Relaxed crystal structures

GeSb3Se6 (R3), relaxed in r2SCAN+rVV10:
{"group": "R3", "cell": {"a": 6.81, "c": 22.416}, "sites": [["Ge", "3a", 0, 0, 0], ["Sb", "3a", 0, 0, 0.177], ["Sb", "3a", 0, 0, 0.5073], ["Sb", "3a", 0, 0, 0.6772], ["Se", "9b", -0.0024, 0.3573, 0.2812], ["Se", "9b", 0.0063, 0.6412, 0.7782]]}

GeSb3S6 (R3), relaxed in r2SCAN+rVV10:
{"group": "R3", "cell": {"a": 6.589, "c": 21.467}, "sites": [["Ge", "3a", 0, 0, 0], ["Sb", "3a", 0, 0, 0.1781], ["Sb", "3a", 0, 0, 0.5065], ["Sb", "3a", 0, 0, 0.6802], ["S", "9b", -0.0017, 0.3796, 0.2823], ["S", "9b", 0.0076, 0.6201, 0.7778]]}
